Relaxed crystal structures

LuMgAlO4 (Pnma), relaxed in HSE06:
{"group": "Pnma", "cell": {"a": 9.097, "b": 2.967, "c": 10.313}, "sites": [["Lu", "4c", 0.7627, 0.25, 0.6551], ["Mg", "4c", 0.4144, 0.25, 0.1063], ["Al", "4c", 0.4453, 0.25, 0.6148], ["O", "4c", 0.186, 0.25, 0.1691], ["O", "4c", 0.126, 0.25, 0.4622], ["O", "4c", 0.5411, 0.25, 0.7689], ["O", "4c", 0.4131, 0.25, 0.4372]]}

SrScAlO4 (Pnma), relaxed in HSE06:
{"group": "Pnma", "cell": {"a": 9.516, "b": 3.062, "c": 10.818}, "sites": [["Sr", "4c", 0.7575, 0.25, 0.655], ["Sc", "4c", 0.4156, 0.25, 0.1084], ["Al", "4c", 0.4425, 0.25, 0.6059], ["O", "4c", 0.1905, 0.25, 0.148], ["O", "4c", 0.1137, 0.25, 0.4791], ["O", "4c", 0.5229, 0.25, 0.7711], ["O", "4c", 0.4267, 0.25, 0.433]]}

CaMg2Al6O12 (P-6), relaxed in HSE06:
{"group": "P-6", "cell": {"a": 8.74, "c": 2.798}, "sites": [["Ca", "1a", 0, 0, 0], ["Mg", "1e", "2/3", "1/3", 0], ["Mg", "1d", "1/3", "2/3", 0.5], ["Al", "3j", 0.9871, 0.3435, 0], ["Al", "3k", 0.0094, 0.6535, 0.5], ["O", "3j", 0.1316, 0.598, 0], ["O", "3k", 0.8703, 0.4007, 0.5], ["O", "3j", 0.3104, 0.2016, 0], ["O", "3k", 0.7086, 0.8103, 0.5]]}

CaMgAl4O8 (P21/m), relaxed in HSE06:
{"group": "P2_1/m", "cell": {"a": 8.758, "b": 2.824, "c": 10.138, "beta": 89.88}, "sites": [["Ca", "2e", 0.7585, 0.25, 0.6569], ["Mg", "2e", 0.2576, 0.25, 0.8512], ["Al", "2e", 0.4164, 0.25, 0.1013], ["Al", "2e", 0.9163, 0.25, 0.3938], ["Al", "2e", 0.4378, 0.25, 0.6162], ["Al", "2e", 0.9411, 0.25, 0.8887], ["O", "2e", 0.2013, 0.25, 0.1524], ["O", "2e", 0.7044, 0.25, 0.3313], ["O", "2e", 0.1166, 0.25, 0.4824], ["O", "2e", 0.6184, 0.25, 0.0286], ["O", "2e", 0.5299, 0.25, 0.787], ["O", "2e", 0.0272, 0.25, 0.718], ["O", "2e", 0.4219, 0.25, 0.4289], ["O", "2e", 0.9133, 0.25, 0.0723]]}

MgAl2O4 (Pnma), relaxed in HSE06:
{"group": "Pnma", "cell": {"a": 8.65, "b": 2.781, "c": 9.919}, "sites": [["Mg", "4c", 0.7547, 0.25, 0.6523], ["Al", "4c", 0.4134, 0.25, 0.1033], ["Al", "4c", 0.4413, 0.25, 0.6165], ["O", "4c", 0.2009, 0.25, 0.1685], ["O", "4c", 0.12, 0.25, 0.4708], ["O", "4c", 0.5363, 0.25, 0.7837], ["O", "4c", 0.4118, 0.25, 0.4295]]}

MgAl2O4 (Pnma), relaxed in HSEsol:
{"group": "Pnma", "cell": {"a": 8.591, "b": 2.766, "c": 9.867}, "sites": [["Mg", "4c", 0.755, 0.25, 0.6527], ["Al", "4c", 0.4134, 0.25, 0.1032], ["Al", "4c", 0.4411, 0.25, 0.6164], ["O", "4c", 0.2012, 0.25, 0.1686], ["O", "4c", 0.1204, 0.25, 0.4709], ["O", "4c", 0.5357, 0.25, 0.7838], ["O", "4c", 0.4116, 0.25, 0.4292]]}

MgAl2O4 (Cmcm), relaxed in HSE06:
{"group": "Cmcm", "cell": {"a": 2.772, "b": 9.159, "c": 9.358}, "sites": [["Mg", "4c", 0, 0.3891, 0.25], ["Al", "8f", 0, 0.1345, 0.073], ["O", "4c", 0, 0.0483, 0.25], ["O", "8f", 0, 0.2301, 0.61], ["O", "4b", 0, 0.5, 0]]}
